Relaxed point defects in NaLaSiO4 (Pnma)

Each is one defect in a periodic cell, named by the atoms that it adds and removes. Nearby atoms may have rearranged, and its site needn't be the most stable one. Unless it was free, the lattice is the bulk crystal's, which may come from another functional.

One interstitial He atom (HeLa4Na4O16Si4), relaxed in r2SCAN with the lattice free:
29
Lattice="-0.0172 -5.4692 0.165 -7.0543 -5.4917 0.2164 -14.0418 -10.6985 -9.9703" pbc="T T T"
O -15.416 -15.041 -9.564
O -17.961 -14.76 -9.153
Na -13.195 -15.138 -9.07
Si -16.515 -14.937 -8.375
La -18.323 -17.754 -8.147
O -16.525 -16.25 -7.403
O -16.379 -13.6 -7.442
O -12.838 -10.795 -7.206
O -12.967 -13.607 -7.13
La -14.796 -12.119 -6.366
Si -12.975 -14.907 -6.139
Na -9.665 -9.267 -5.558
O -14.435 -15.016 -5.375
O -11.871 -9.329 -5.101
O -9.339 -12.339 -4.554
O -6.78 -6.66 -4.276
Na -11.547 -12.42 -4.094
Si -8.239 -6.776 -3.508
La -6.418 -9.569 -3.295
O -8.256 -8.088 -2.535
O -8.371 -10.9 -2.422
O -4.816 -8.071 -2.23
O -4.698 -5.428 -2.228
La -2.893 -3.942 -1.503
Si -4.708 -6.752 -1.27
He -6.54 -9.143 -0.761
O -3.267 -6.929 -0.482
Na -8.034 -6.593 -0.494
O -5.811 -6.664 -0.075
